Relaxed structures: P31c Si3N4(10-10) on Pm-3m LaAlO3(110)

1 cell of Si3N4(10-10) on 2 of LaAlO3(110), with [0001] along [1-10]; the film is strained by −2.5% and −4.9% in the plane and +2.4% along its normal. The learned potential PET-MAD placed the film on the substrate, for up to three pairs of terminations. DFT then relaxed up to 6 Å on each side of the interface, with the rest of the substrate held and the rest of the film rigid, and the same atoms of each slab alone.

The strained slab of P31c Si3N4(10-10) alone (48 N and 36 Si atoms), relaxed in r2SCAN+rVV10:
84
Lattice="0 5.3384 0 -7.5497 0 0 0 0 34.56" pbc="T T F"
N -3.646 0.873 6.877
N -0.895 1.675 6.98
N -5.795 2.945 7.43
Si -2.123 0.791 7.545
Si -4.474 1.96 7.739
Si -7.21 1.944 8.033
Si -6.145 4.223 8.698
N -6.913 0.429 8.935
N -2.075 0.001 9.111
N -7.348 3.147 9.279
N -4.177 1.739 9.401
N -4.732 4.326 9.677
Si -3.589 0.218 9.932
Si -0.68 0.179 10.163
Si -4.521 2.89 10.588
Si -7.43 2.872 10.933
N -0.943 1.592 11.17
N -0.453 4.389 11.482
N -3.294 0.431 11.62
N -5.866 2.529 11.563
N -3.257 3.118 11.704
Si -2.349 1.756 12.126
Si -3.373 4.482 12.712
Si -5.648 2.857 13.23
Si -0.505 4.503 13.215
N -4.854 4.343 13.532
N -2.101 1.833 13.845
N -7.237 3.135 13.797
N -2.099 4.502 13.844
N -7.237 0.465 13.894
N -4.855 1.674 14.158
Si -5.647 0.188 14.459
Si -0.507 1.834 14.473
Si -3.381 1.836 14.986
Si -2.369 4.492 15.557
N -3.275 0.492 16.024
N -3.296 3.15 16.047
N -5.837 5.202 16.14
N -0.415 1.715 16.193
N -0.959 4.365 16.517
Si -7.362 0.234 16.817
Si -4.527 0.23 17.179
Si -0.75 2.898 17.376
Si -3.588 2.905 17.74
N -4.734 1.697 18.038
N -2.06 2.533 18.414
N -4.187 4.388 18.362
N -7.07 0.479 18.51
N -7.05 3.159 18.534
Si -6.143 1.82 19
Si -7.155 4.503 19.571
Si -1.873 2.857 20.097
Si -4.28 4.503 20.082
N -1.08 4.343 20.399
N -5.875 1.833 20.713
N -3.462 3.135 20.664
N -5.873 4.502 20.712
N -3.462 0.465 20.762
N -1.08 1.674 21.025
Si -1.873 0.188 21.326
Si -4.282 1.834 21.341
Si -7.156 1.836 21.853
Si -6.12 4.443 22.429
N -7.029 0.466 22.85
N -7.074 3.124 22.933
N -2.088 5.197 22.99
N -4.224 1.728 23.072
N -4.717 4.274 23.379
Si -3.652 0.212 23.621
Si -0.744 0.236 23.962
Si -4.455 2.862 24.387
Si -7.367 2.902 24.623
N -0.964 1.672 24.863
N -0.398 4.428 25.15
N -3.567 0.482 25.272
N -5.852 2.677 25.431
N -3.137 3.113 25.606
Si -2.372 1.567 25.847
Si -3.436 4.621 26.52
Si -0.698 4.641 26.81
Si -5.904 3.455 27.008
N -2.018 0.289 27.127
N -4.679 4.354 27.56
N -7.434 3.543 27.675

The interface (14 Al, 14 La, 48 N, 42 O and 36 Si atoms), relaxed in r2SCAN+rVV10:
154
Lattice="0 5.3384 0 -7.5497 0 0 0 0 53.76" pbc="T T F"
O -5.662 4.324 7.191
O -1.887 4.324 7.191
O -7.549 2.528 8.091
O -3.774 2.528 8.091
La -3.774 5.275 8.155
La 0.001 5.275 8.155
Al -5.661 2.824 8.265
Al -1.886 2.824 8.265
O -5.661 1.278 9.399
O -1.886 1.278 9.399
O -5.662 3.895 9.717
O -1.887 3.895 9.717
Al -5.661 0.003 10.874
O -3.775 0.019 10.875
Al -1.887 0.003 10.874
O 0 0.019 10.875
La -3.777 2.647 10.901
La -0.002 2.647 10.901
O -5.662 1.38 12.169
O -1.887 1.38 12.169
O -5.66 4.064 12.283
O -1.885 4.064 12.283
La -3.775 0 13.551
La 0 0 13.551
Al -5.662 2.669 13.551
O -3.775 2.669 13.551
Al -1.887 2.669 13.551
O 0 2.669 13.551
O -5.662 1.335 14.886
O -1.887 1.335 14.886
O -5.662 4.004 14.886
O -1.887 4.004 14.886
Al -5.662 0 16.22
O -3.775 0 16.22
Al -1.887 0 16.22
O 0 0 16.22
La -3.775 2.669 16.22
La 0 2.669 16.22
O -5.662 1.335 17.555
O -1.887 1.335 17.555
O -5.662 4.004 17.555
O -1.887 4.004 17.555
La -3.775 0 18.889
La 0 0 18.889
Al -5.662 2.669 18.889
O -3.775 2.669 18.889
Al -1.887 2.669 18.889
O 0 2.669 18.889
O -1.957 4.093 20.139
O -5.596 4.043 20.19
O -5.669 1.371 20.273
O -1.874 1.426 20.342
O -0.007 5.274 21.416
La -3.794 2.676 21.476
Al -5.731 0.004 21.593
O -3.756 0.11 21.629
La -0.008 2.636 21.583
Al -1.824 5.315 21.6
O -1.947 3.805 22.686
O -5.595 3.935 22.78
O -5.798 1.266 23.025
O -1.722 1.152 23.235
La -3.759 0.016 24.061
Al -5.719 2.749 24.074
O -3.795 2.425 24.213
Al -1.86 2.793 24.163
O -7.532 2.681 24.509
O -2.066 4.206 25.295
O -5.447 4.043 25.43
La -0.255 0.037 25.471
Si -5.013 3.477 26.874
N -4.593 1.821 27.183
N -1.767 1.096 27.308
Si -3.337 0.802 27.682
N -6.508 3.229 27.749
N -4.015 4.548 27.689
N -6.987 0.497 28.016
Si -5.939 1.732 28.315
Si -1.094 0.778 28.869
Si -6.807 4.402 28.904
Si -3.952 4.435 29.402
N -3.117 0.607 29.526
N -0.777 4.558 29.618
N -5.501 1.739 29.998
N -3.114 3.18 30.082
N -5.523 4.416 30.053
N -0.678 1.912 30.158
Si -3.887 1.752 30.558
Si -1.498 3.374 30.564
Si -6.81 1.702 31.102
Si -5.799 4.378 31.725
N -6.734 0.386 32.181
N -6.686 3.022 32.17
N -3.772 1.771 32.289
N -1.69 3.649 32.264
N -4.367 4.491 32.644
Si -3.221 3.283 32.944
Si -0.385 3.287 33.307
Si -4.158 0.619 33.503
Si -6.996 0.613 33.867
N -0.593 1.82 34.166
N -5.468 0.985 34.541
N -0.046 4.468 34.489
N -2.929 3.039 34.637
N -2.908 0.358 34.661
Si -2.002 1.698 35.127
Si -3.014 4.353 35.699
Si -5.281 0.661 36.224
Si -0.139 4.354 36.21
N -4.488 4.513 36.526
N -6.87 0.383 36.791
N -1.734 1.684 36.84
N -1.732 4.354 36.839
N -6.871 3.052 36.889
N -4.488 1.843 37.153
Si -0.141 1.684 37.468
Si -5.281 3.33 37.453
Si -3.015 1.682 37.981
Si -2.002 4.365 38.551
N -2.929 0.367 39.042
N -2.908 3.025 39.019
N -5.47 3.655 39.135
N -0.048 1.802 39.188
N -0.592 4.491 39.511
Si -6.996 3.283 39.811
Si -4.16 3.287 40.174
Si -0.383 0.619 40.37
Si -3.221 0.613 40.735
N -4.368 1.82 41.033
N -1.693 0.985 41.408
N -3.821 4.468 41.356
N -6.672 0.35 41.477
N -6.734 3.047 41.494
Si -5.801 1.703 41.954
Si -6.81 4.377 42.548
Si -1.504 0.702 43.124
Si -3.914 4.402 43.079
N -0.672 4.573 43.47
N -3.128 0.474 43.581
N -5.554 1.709 43.637
N -5.518 4.418 43.657
N -3.197 3.223 44.048
N -0.801 1.875 44.105
Si -3.961 1.751 44.215
Si -6.826 1.716 44.802
Si -0.954 3.503 44.841
Si -5.92 4.358 45.343
N -6.948 3.154 45.634
Si -3.212 3.51 45.879
N -6.426 0.557 45.979
N -3.876 1.877 46.006
N -1.753 4.076 46.176
N -4.534 4.422 46.413
Si -4.859 0.709 46.587

The strained slab of P31c Si3N4(10-10) alone (48 N and 36 Si atoms), relaxed in r2SCAN+rVV10:
84
Lattice="0 5.3384 0 -7.5497 0 0 0 0 33.6" pbc="T T F"
Si -4.852 3.362 7.083
N -4.534 1.744 7.213
N -1.749 1.383 7.425
N -3.869 4.538 7.608
Si -3.212 0.826 7.74
N -6.422 3.215 7.668
N -6.963 0.47 7.989
Si -5.928 1.667 8.287
Si -0.973 0.826 8.788
Si -6.838 4.377 8.836
Si -3.973 4.412 9.414
N -0.812 4.546 9.531
N -3.203 0.554 9.559
N -5.525 1.737 9.975
N -5.564 4.379 10.001
N -0.675 1.908 10.144
N -3.137 3.143 10.051
Si -3.918 1.728 10.548
Si -1.514 3.369 10.51
Si -6.822 1.703 11.086
Si -5.816 4.37 11.689
N -6.746 0.377 12.148
N -6.688 3.015 12.157
N -1.703 3.642 12.22
N -3.794 1.772 12.269
N -4.381 4.49 12.611
Si -3.236 3.282 12.912
Si -0.4 3.286 13.274
Si -4.173 0.618 13.47
Si -7.011 0.612 13.835
N -0.607 1.819 14.133
N -5.483 0.984 14.509
N -0.061 4.467 14.457
N -2.923 0.357 14.629
N -2.943 3.037 14.605
Si -2.016 1.696 15.094
Si -3.029 4.352 15.666
Si -5.296 0.66 16.192
Si -0.153 4.352 16.177
N -4.502 4.512 16.494
N -6.885 0.382 16.759
N -1.748 1.683 16.808
N -1.746 4.353 16.806
N -6.885 3.051 16.856
N -4.503 1.842 17.12
Si -0.155 1.682 17.435
Si -5.295 3.329 17.421
Si -3.029 1.681 17.948
Si -2.017 4.364 18.519
N -2.944 0.366 19.009
N -2.923 3.024 18.986
N -5.484 3.653 19.102
N -0.063 1.801 19.155
N -0.606 4.49 19.479
Si -7.01 3.282 19.779
Si -4.174 3.286 20.141
Si -0.398 0.618 20.338
Si -3.236 0.612 20.702
N -4.382 1.819 21
N -3.835 4.467 21.324
N -6.687 0.349 21.444
N -1.708 0.984 21.376
N -6.748 3.046 21.461
Si -5.815 1.702 21.922
Si -6.824 4.376 22.515
Si -3.928 4.401 23.047
Si -1.519 0.701 23.091
N -0.686 4.572 23.438
N -3.143 0.472 23.549
N -5.569 1.708 23.605
N -5.532 4.417 23.624
N -3.212 3.222 24.015
N -0.815 1.873 24.073
Si -3.975 1.75 24.182
Si -6.84 1.714 24.77
Si -0.968 3.502 24.808
Si -5.935 4.357 25.31
N -6.963 3.153 25.601
Si -3.227 3.508 25.846
N -6.441 0.556 25.947
N -3.89 1.876 25.973
N -1.768 4.075 26.144
N -4.548 4.421 26.38
Si -4.874 0.708 26.554
